Relaxed structures from a DFT study of Al on Ge's site at the 30° Shockley partial in Ge (Fd-3m)

They can include metastable forms and reference structures, such as a clean host or a free molecule. Learned potentials proposed many of the starting structures, and made any amorphous part.

The defect in the dipole's cell (AlGe575, charge -1), relaxed in r2SCAN:
576
Lattice="21.4749 -19.7064 0.976 20.3655 19.7064 -0.8394 0 0 16.0607" pbc="T T T"
Ge 12.513 9.422 -0.337
Ge 28.771 10.252 -0.281
Ge 17.224 6.145 -0.163
Ge 26.494 6.961 -0.191
Ge 26.471 9.411 -0.199
Ge 14.852 10.239 -0.215
Ge 14.875 12.71 -0.19
Ge 21.943 2.859 -0.055
Ge 17.279 3.687 -0.095
Ge 24.246 3.684 -0.083
Ge 24.188 6.138 -0.137
Ge 19.546 6.959 -0.135
Ge 19.524 9.418 -0.148
Ge 21.845 10.234 -0.145
Ge 21.852 12.693 -0.113
Ge 17.216 13.519 -0.122
Ge 24.168 13.513 -0.142
Ge 24.206 15.97 -0.075
Ge 17.281 15.981 -0.042
Ge 19.621 16.807 -0.019
Ge 19.747 -0.418 0.085
Ge 15.2 0.403 0.071
Ge 22.046 0.403 0.061
Ge 12.935 -0.431 0.152
Ge 12.97 -2.902 0.286
Ge 26.9 -2.868 0.262
Ge 29.351 -6.955 0.424
Al 31.679 -3.58 0.448
Ge 10.748 -6.304 0.459
Ge 31.67 -6.075 0.525
Ge 10.741 -3.897 0.459
Ge 8.41 -7.024 0.584
Ge 6.142 -2.896 0.702
Ge 34.036 -2.832 0.91
Ge 6.203 -0.41 0.878
Ge 3.947 0.428 0.978
Ge 41.293 -0.427 1.113
Ge 39.008 0.415 1.175
Ge 4.233 2.886 1.203
Ge 6.602 3.688 1.282
Ge 34.292 -0.396 1.366
Ge 6.649 6.156 1.368
Ge 34.561 3.764 1.497
Ge 34.584 6.203 1.54
Ge 8.997 6.943 1.579
Ge 11.352 10.269 1.647
Ge 32.258 2.986 1.718
Ge 13.712 6.135 1.746
Ge 29.958 7.008 1.671
Ge 29.943 9.447 1.694
Ge 9.6 -0.654 1.794
Ge 11.435 2.81 1.752
Ge 13.755 3.67 1.831
Ge 27.665 6.154 1.804
Ge 16.04 6.96 1.828
Ge 16.027 9.425 1.807
Ge 25.313 10.227 1.819
Ge 25.313 12.677 1.845
Ge 18.458 2.862 1.937
Ge 25.419 2.864 1.925
Ge 20.771 3.68 1.941
Ge 27.711 3.7 1.857
Ge 20.712 6.136 1.882
Ge 23.026 6.955 1.871
Ge 23.002 9.409 1.859
Ge 18.357 10.238 1.856
Ge 18.373 12.701 1.888
Ge 20.7 13.518 1.905
Ge 30.086 -0.406 2.028
Ge 25.555 0.407 2.014
Ge 20.754 15.977 1.98
Ge 23.077 16.806 1.958
Ge 16.287 -0.421 2.133
Ge 23.255 -0.418 2.058
Ge 11.749 0.382 2.133
Ge 18.587 0.407 2.09
Ge 18.764 -16.818 2.195
Ge 21.086 -15.987 2.173
Ge 21.139 -13.527 2.248
Ge 21.07 -3.69 2.207
Ge 16.421 -2.877 2.224
Ge 23.382 -2.873 2.209
Ge 16.525 -12.689 2.306
Ge 23.465 -12.707 2.263
Ge 16.526 -10.239 2.332
Ge 23.484 -10.245 2.295
Ge 18.837 -9.42 2.292
Ge 25.812 -9.429 2.341
Ge 18.815 -6.965 2.278
Ge 25.808 -6.964 2.32
Ge 14.173 -6.167 2.346
Ge 21.128 -6.147 2.266
Ge 14.129 -3.713 2.291
Ge 28.09 -3.665 2.331
Ge 32.246 0.626 2.35
Ge 28.136 -6.136 2.393
Ge 9.582 -3.011 2.433
Ge 30.407 -2.831 2.38
Ge 30.495 -10.277 2.508
Ge 11.896 -9.462 2.456
Ge 11.882 -7.023 2.479
Ge 32.835 -6.958 2.553
Ge 7.255 -6.218 2.612
Ge 7.277 -3.78 2.655
Ge 35.184 -6.158 2.782
Ge 7.578 0.375 2.802
Ge 35.257 -3.686 2.864
Ge 37.618 -2.898 2.961
Ge 2.831 -0.427 2.979
Ge 0.547 0.416 3.041
Ge 37.898 -0.437 3.181
Ge 35.645 0.409 3.282
Ge 7.801 2.823 3.271
Ge 35.701 2.89 3.453
Ge 10.177 6.081 3.623
Ge 33.429 7.01 3.567
Ge 10.172 3.585 3.686
Ge 31.098 3.881 3.689
Ge 31.092 6.288 3.69
Ge 12.513 6.936 3.728
Ge 12.516 9.419 3.68
Ge 28.789 10.235 3.733
Ge 26.505 6.968 3.821
Ge 26.477 9.418 3.815
Ge 14.851 10.244 3.803
Ge 14.869 12.717 3.827
Ge 14.95 2.853 3.883
Ge 28.865 2.895 3.867
Ge 17.272 3.679 3.922
Ge 24.254 3.682 3.929
Ge 17.217 6.139 3.853
Ge 24.199 6.138 3.875
Ge 19.54 6.956 3.881
Ge 19.523 9.416 3.865
Ge 21.844 10.235 3.869
Ge 21.859 12.694 3.899
Ge 17.212 13.518 3.901
Ge 24.178 13.514 3.87
Ge 24.227 15.973 3.935
Ge 28.904 0.429 3.994
Ge 21.95 2.861 3.958
Ge 17.277 15.98 3.988
Ge 19.612 16.807 4.007
Ge 19.795 -0.415 4.087
Ge 26.641 -0.414 4.077
Ge 15.074 0.4 4.12
Ge 22.094 0.406 4.062
Ge 22.22 -16.818 4.173
Ge 17.637 -15.978 4.228
Ge 24.56 -15.986 4.196
Ge 17.595 -3.697 4.231
Ge 24.553 -3.694 4.248
Ge 19.896 -2.871 4.202
Ge 12.767 -0.457 4.231
Ge 17.673 -13.522 4.294
Ge 24.621 -13.525 4.274
Ge 19.988 -12.701 4.265
Ge 26.961 -12.712 4.34
Ge 19.995 -10.243 4.296
Ge 15.367 -9.424 4.349
Ge 22.315 -9.425 4.299
Ge 15.346 -6.974 4.341
Ge 22.295 -6.967 4.284
Ge 17.652 -6.151 4.287
Ge 24.617 -6.153 4.31
Ge 12.971 -2.904 4.307
Ge 26.863 -2.865 4.284
Ge 13.068 -10.266 4.432
Ge 26.989 -10.241 4.364
Ge 29.339 -6.94 4.431
Ge 29.328 -9.425 4.485
Ge 10.7 -6.175 4.484
Ge 31.679 -6.084 4.526
Ge 10.683 -3.712 4.49
Ge 31.669 -3.585 4.461
Ge 8.407 -7.024 4.601
Ge 6.186 -2.926 4.708
Ge 6.401 -0.459 4.824
Ge 34.072 -2.86 4.869
Ge 4.099 0.408 4.942
Ge 32.311 0.633 4.917
Ge 41.231 -0.426 5.177
Ge 4.256 2.878 5.207
Ge 34.449 -0.426 5.256
Ge 38.946 0.414 5.251
Ge 6.617 3.68 5.277
Ge 6.659 6.152 5.372
Ge 34.584 3.776 5.48
Ge 34.591 6.212 5.55
Ge 32.29 2.984 5.596
Ge 9.004 6.943 5.589
Ge 29.953 7.015 5.738
Ge 29.943 9.451 5.737
Ge 11.348 10.276 5.655
Ge 11.404 2.792 5.783
Ge 13.702 6.122 5.767
Ge 27.658 6.161 5.828
Ge 16.034 6.951 5.844
Ge 16.026 9.418 5.82
Ge 25.312 10.225 5.834
Ge 30.264 -0.369 5.918
Ge 18.463 2.862 5.949
Ge 25.411 2.868 5.949
Ge 13.738 3.651 5.853
Ge 27.702 3.709 5.869
Ge 20.715 6.137 5.894
Ge 23.027 6.954 5.881
Ge 23.001 9.408 5.872
Ge 18.358 10.231 5.871
Ge 18.378 12.693 5.901
Ge 25.308 12.673 5.866
Ge 20.706 13.515 5.916
Ge 20.773 3.681 5.953
Ge 20.766 15.975 5.99
Ge 23.09 16.808 5.966
Ge 16.324 -0.423 6.097
Ge 23.224 -0.418 6.107
Ge 18.613 0.408 6.071
Ge 25.514 0.412 6.08
Ge 18.755 -16.818 6.22
Ge 21.08 -15.984 6.197
Ge 21.061 -3.691 6.227
Ge 16.425 -2.879 6.229
Ge 23.369 -2.873 6.232
Ge 21.135 -13.525 6.267
Ge 16.531 -12.685 6.316
Ge 23.461 -12.701 6.282
Ge 16.527 -10.235 6.347
Ge 23.484 -10.239 6.311
Ge 18.838 -9.419 6.309
Ge 18.812 -6.965 6.298
Ge 25.809 -6.956 6.334
Ge 21.124 -6.147 6.285
Ge 14.134 -3.716 6.311
Ge 28.103 -3.657 6.325
Ge 11.574 0.356 6.256
Ge 11.897 -9.466 6.443
Ge 25.815 -9.422 6.359
Ge 11.887 -7.029 6.442
Ge 14.179 -6.17 6.353
Ge 28.143 -6.13 6.409
Ge 30.442 -2.805 6.398
Ge 30.495 -10.276 6.522
Ge 32.834 -6.943 6.584
Ge 7.248 -6.224 6.633
Ge 9.55 -3 6.582
Ge 7.256 -3.788 6.704
Ge 35.181 -6.156 6.808
Ge 35.219 -3.684 6.902
Ge 2.901 -0.424 6.937
Ge 7.393 0.413 6.927
Ge 37.584 -2.888 6.976
Ge 0.616 0.417 7.012
Ge 37.742 -0.418 7.242
Ge 9.529 -0.648 7.258
Ge 7.765 2.847 7.304
Ge 35.437 0.445 7.36
Ge 35.654 2.912 7.475
Ge 10.168 6.087 7.643
Ge 33.432 7.01 7.581
Ge 10.155 3.592 7.707
Ge 31.156 3.697 7.688
Ge 31.138 6.16 7.696
Ge 12.507 6.941 7.742
Ge 12.513 9.426 7.693
Ge 28.771 10.252 7.749
Ge 26.491 6.966 7.839
Ge 26.47 9.414 7.832
Ge 14.853 10.238 7.816
Ge 14.876 12.709 7.841
Ge 29.075 0.444 7.944
Ge 14.966 2.85 7.894
Ge 28.866 2.892 7.87
Ge 17.279 3.686 7.935
Ge 24.243 3.686 7.947
Ge 17.225 6.145 7.867
Ge 24.187 6.14 7.893
Ge 19.547 6.958 7.896
Ge 19.526 9.417 7.882
Ge 21.846 10.233 7.885
Ge 21.853 12.692 7.917
Ge 17.218 13.517 7.908
Ge 24.169 13.513 7.888
Ge 21.94 2.86 7.975
Ge 17.278 15.979 7.989
Ge 24.21 15.97 7.956
Ge 19.62 16.807 8.011
Ge 19.744 -0.417 8.115
Ge 26.765 -0.411 8.057
Ge 15.2 0.402 8.102
Ge 22.041 0.404 8.091
Ge 22.236 -16.817 8.181
Ge 17.613 -15.985 8.248
Ge 24.574 -15.988 8.2
Ge 17.583 -3.695 8.249
Ge 19.883 -2.872 8.22
Ge 12.935 -0.431 8.183
Ge 17.661 -13.525 8.312
Ge 24.628 -13.526 8.282
Ge 19.98 -12.704 8.283
Ge 19.995 -10.245 8.312
Ge 22.316 -9.424 8.315
Ge 22.3 -6.964 8.298
Ge 17.639 -6.151 8.304
Ge 24.623 -6.147 8.326
Ge 24.567 -3.687 8.255
Ge 12.97 -2.902 8.316
Ge 26.891 -2.864 8.294
Ge 26.968 -12.719 8.35
Ge 13.05 -10.249 8.448
Ge 26.99 -10.247 8.378
Ge 15.361 -9.43 8.366
Ge 15.334 -6.98 8.359
Ge 29.327 -9.428 8.501
Ge 29.33 -6.942 8.454
Ge 10.748 -6.304 8.49
Ge 10.742 -3.897 8.489
Ge 31.663 -3.59 8.492
Ge 8.41 -7.023 8.614
Ge 31.667 -6.087 8.556
Ge 6.145 -2.896 8.733
Ge 34.038 -2.836 8.914
Ge 6.205 -0.41 8.909
Ge 3.949 0.429 9.008
Ge 41.293 -0.426 9.144
Ge 39.007 0.415 9.207
Ge 4.234 2.888 9.234
Ge 6.603 3.689 9.312
Ge 34.261 -0.387 9.384
Ge 6.649 6.157 9.399
Ge 34.561 3.765 9.528
Ge 34.583 6.204 9.57
Ge 8.998 6.944 9.61
Ge 32.256 2.996 9.747
Ge 29.957 7.009 9.701
Ge 29.943 9.448 9.725
Ge 11.348 10.274 9.672
Ge 9.6 -0.655 9.824
Ge 11.435 2.809 9.783
Ge 13.714 6.132 9.774
Ge 27.664 6.157 9.832
Ge 16.028 9.425 9.838
Ge 25.313 10.228 9.85
Ge 13.756 3.668 9.86
Ge 27.708 3.705 9.885
Ge 20.712 6.137 9.914
Ge 16.041 6.96 9.858
Ge 23.025 6.955 9.902
Ge 23.002 9.41 9.89
Ge 18.358 10.237 9.886
Ge 18.374 12.699 9.919
Ge 25.314 12.677 9.876
Ge 20.701 13.517 9.934
Ge 30.088 -0.395 10.044
Ge 25.549 0.409 10.044
Ge 18.458 2.862 9.968
Ge 25.416 2.866 9.954
Ge 20.77 3.68 9.972
Ge 20.757 15.976 10.008
Ge 23.079 16.806 9.987
Ge 23.25 -0.417 10.086
Ge 18.586 0.407 10.121
Ge 18.764 -16.818 10.225
Ge 21.086 -15.986 10.204
Ge 21.065 -3.69 10.236
Ge 23.375 -2.872 10.239
Ge 16.287 -0.422 10.164
Ge 11.75 0.382 10.163
Ge 21.139 -13.527 10.278
Ge 16.525 -12.689 10.337
Ge 23.465 -12.707 10.294
Ge 23.483 -10.245 10.325
Ge 18.837 -9.421 10.322
Ge 18.814 -6.966 10.309
Ge 21.127 -6.147 10.297
Ge 14.128 -3.713 10.322
Ge 28.085 -3.676 10.348
Ge 16.42 -2.878 10.255
Ge 16.525 -10.239 10.362
Ge 25.812 -9.429 10.374
Ge 25.802 -6.965 10.352
Ge 14.173 -6.167 10.376
Ge 28.131 -6.143 10.436
Ge 30.41 -2.823 10.424
Ge 32.238 0.64 10.391
Ge 30.494 -10.275 10.541
Ge 11.896 -9.462 10.487
Ge 11.882 -7.023 10.51
Ge 9.583 -3.011 10.463
Ge 32.838 -6.943 10.608
Ge 7.256 -6.218 10.642
Ge 7.279 -3.78 10.686
Ge 35.19 -6.162 10.816
Ge 7.579 0.375 10.832
Ge 35.23 -3.694 10.912
Ge 37.604 -2.898 10.982
Ge 2.832 -0.427 11.008
Ge 0.547 0.416 11.071
Ge 37.89 -0.439 11.208
Ge 35.631 0.394 11.313
Ge 7.802 2.823 11.301
Ge 35.696 2.881 11.482
Ge 33.428 7.009 11.597
Ge 10.173 3.584 11.715
Ge 31.097 3.882 11.722
Ge 10.177 6.081 11.654
Ge 31.091 6.289 11.721
Ge 12.517 9.415 11.705
Ge 12.514 6.934 11.752
Ge 26.477 9.418 11.846
Ge 14.851 10.244 11.833
Ge 28.788 10.235 11.764
Ge 14.95 2.852 11.914
Ge 28.863 2.895 11.888
Ge 17.217 6.139 11.884
Ge 24.199 6.138 11.906
Ge 19.54 6.956 11.912
Ge 26.505 6.967 11.852
Ge 19.523 9.416 11.896
Ge 21.844 10.235 11.9
Ge 14.868 12.718 11.868
Ge 21.859 12.694 11.93
Ge 17.212 13.519 11.93
Ge 24.178 13.514 11.901
Ge 28.896 0.429 12.017
Ge 21.95 2.861 11.989
Ge 17.272 3.679 11.953
Ge 24.253 3.682 11.961
Ge 17.275 15.98 12.011
Ge 24.227 15.973 11.965
Ge 19.611 16.807 12.03
Ge 19.795 -0.415 12.117
Ge 26.635 -0.415 12.103
Ge 22.094 0.406 12.094
Ge 22.22 -16.818 12.203
Ge 24.56 -15.987 12.226
Ge 19.897 -2.871 12.234
Ge 15.074 0.4 12.151
Ge 17.632 -15.983 12.258
Ge 17.671 -13.525 12.324
Ge 24.621 -13.525 12.305
Ge 19.986 -12.703 12.296
Ge 19.994 -10.244 12.326
Ge 22.314 -9.426 12.329
Ge 22.295 -6.968 12.314
Ge 17.652 -6.151 12.317
Ge 24.617 -6.153 12.344
Ge 17.595 -3.697 12.262
Ge 24.554 -3.694 12.268
Ge 12.971 -2.905 12.339
Ge 26.865 -2.866 12.313
Ge 12.767 -0.457 12.262
Ge 26.96 -12.712 12.371
Ge 26.989 -10.242 12.396
Ge 15.367 -9.424 12.38
Ge 15.346 -6.974 12.371
Ge 13.068 -10.266 12.462
Ge 29.328 -9.427 12.52
Ge 29.338 -6.942 12.473
Ge 10.7 -6.175 12.515
Ge 10.684 -3.712 12.522
Ge 31.659 -3.585 12.51
Ge 8.407 -7.024 12.631
Ge 31.676 -6.086 12.58
Ge 6.186 -2.926 12.739
Ge 34.065 -2.867 12.927
Ge 6.4 -0.459 12.854
Ge 4.099 0.407 12.972
Ge 32.3 0.629 12.958
Ge 41.227 -0.427 13.203
Ge 4.255 2.876 13.237
Ge 34.44 -0.43 13.294
Ge 38.941 0.412 13.28
Ge 6.616 3.679 13.307
Ge 6.658 6.149 13.402
Ge 34.582 3.774 13.509
Ge 32.288 2.982 13.629
Ge 34.591 6.21 13.579
Ge 9.002 6.94 13.619
Ge 11.352 10.263 13.678
Ge 11.403 2.792 13.813
Ge 13.701 6.123 13.796
Ge 29.953 7.014 13.769
Ge 29.943 9.451 13.768
Ge 30.241 -0.377 13.932
Ge 13.738 3.651 13.882
Ge 27.705 3.703 13.899
Ge 20.715 6.137 13.925
Ge 27.66 6.156 13.857
Ge 16.033 6.952 13.874
Ge 23.028 6.954 13.912
Ge 16.024 9.418 13.851
Ge 23 9.408 13.903
Ge 18.356 10.233 13.9
Ge 25.312 10.224 13.865
Ge 18.377 12.695 13.931
Ge 25.307 12.673 13.897
Ge 20.705 13.516 13.946
Ge 18.463 2.862 13.98
Ge 25.413 2.865 13.979
Ge 20.774 3.681 13.984
Ge 20.763 15.976 14.017
Ge 23.088 16.807 13.994
Ge 16.325 -0.423 14.128
Ge 23.227 -0.419 14.137
Ge 18.615 0.408 14.102
Ge 25.518 0.409 14.112
Ge 18.753 -16.819 14.249
Ge 21.078 -15.985 14.226
Ge 21.134 -13.526 14.297
Ge 16.531 -12.685 14.346
Ge 23.46 -12.701 14.312
Ge 23.484 -10.239 14.341
Ge 18.838 -9.419 14.339
Ge 18.813 -6.965 14.329
Ge 21.125 -6.148 14.316
Ge 14.135 -3.716 14.342
Ge 21.067 -3.691 14.255
Ge 28.111 -3.647 14.339
Ge 16.427 -2.879 14.261
Ge 23.377 -2.874 14.26
Ge 11.574 0.356 14.286
Ge 16.527 -10.236 14.377
Ge 25.814 -9.422 14.391
Ge 25.816 -6.954 14.367
Ge 14.179 -6.17 14.384
Ge 30.431 -2.784 14.444
Ge 11.897 -9.466 14.474
Ge 11.887 -7.029 14.473
Ge 28.147 -6.123 14.451
Ge 30.495 -10.28 14.556
Ge 32.829 -6.966 14.637
Ge 9.549 -3 14.613
Ge 7.248 -6.225 14.663
Ge 7.255 -3.788 14.734
Ge 35.173 -6.151 14.843
Ge 35.231 -3.676 14.965
Ge 37.591 -2.89 14.999
Ge 2.899 -0.424 14.966
Ge 0.613 0.415 15.04
Ge 7.392 0.413 14.957
Ge 9.529 -0.648 15.288
Ge 37.74 -0.419 15.271
Ge 7.764 2.846 15.335
Ge 35.438 0.448 15.395
Ge 35.655 2.913 15.504
Ge 33.432 7.009 15.611
Ge 10.154 3.592 15.737
Ge 31.156 3.695 15.722
Ge 10.167 6.086 15.673
Ge 31.139 6.158 15.727
Ge 12.507 6.939 15.772
Ge 14.965 2.852 15.925
Ge 28.867 2.885 15.902
Ge 29.082 0.439 15.98
Ge 26.771 -0.414 16.089
Ge 22.234 -16.819 16.211
Ge 24.571 -15.991 16.23
Ge 17.613 -15.984 16.278
Ge 17.662 -13.525 16.342
Ge 24.625 -13.53 16.312
Ge 19.98 -12.704 16.313
Ge 19.996 -10.244 16.342
Ge 22.316 -9.424 16.346
Ge 22.303 -6.964 16.329
Ge 17.641 -6.15 16.334
Ge 17.587 -3.694 16.279
Ge 24.575 -3.685 16.285
Ge 19.889 -2.872 16.25
Ge 26.964 -12.725 16.38
Ge 26.987 -10.255 16.408
Ge 15.361 -9.43 16.396
Ge 15.335 -6.979 16.389
Ge 24.626 -6.146 16.356
Ge 13.051 -10.25 16.478
Ge 29.318 -9.433 16.531
